Relaxed surfaces of Zr8N6O3 (R-3m)

Miller indices refer to the conventional cell with roughly a = 3.2 Å, c = 67.7 Å. A slab's termination, or an adsorbate's site, needn't be the most stable one. Unless it was free, the lattice is the bulk crystal's, which may come from another functional.

A (0001) slab (6 N, 3 O and 8 Zr atoms), relaxed in r2SCAN:
17
Lattice="3.2172 0 0 -1.6086 2.7862 0 0 0 35.9882" pbc="T T F"
O 0 0 7.489
Zr 1.609 0.929 8.467
N 0 1.857 9.729
Zr 0 0 11.175
N 0 1.857 12.601
Zr 1.609 0.929 13.87
N 0 0 15.168
Zr 0 1.857 16.523
O 0 0 17.994
Zr 1.609 0.929 19.465
N 0 0 20.82
Zr 0 1.857 22.119
N 1.609 0.929 23.387
Zr 0 0 24.813
N 1.609 0.929 26.26
Zr 0 1.857 27.522
O 0 0 28.5
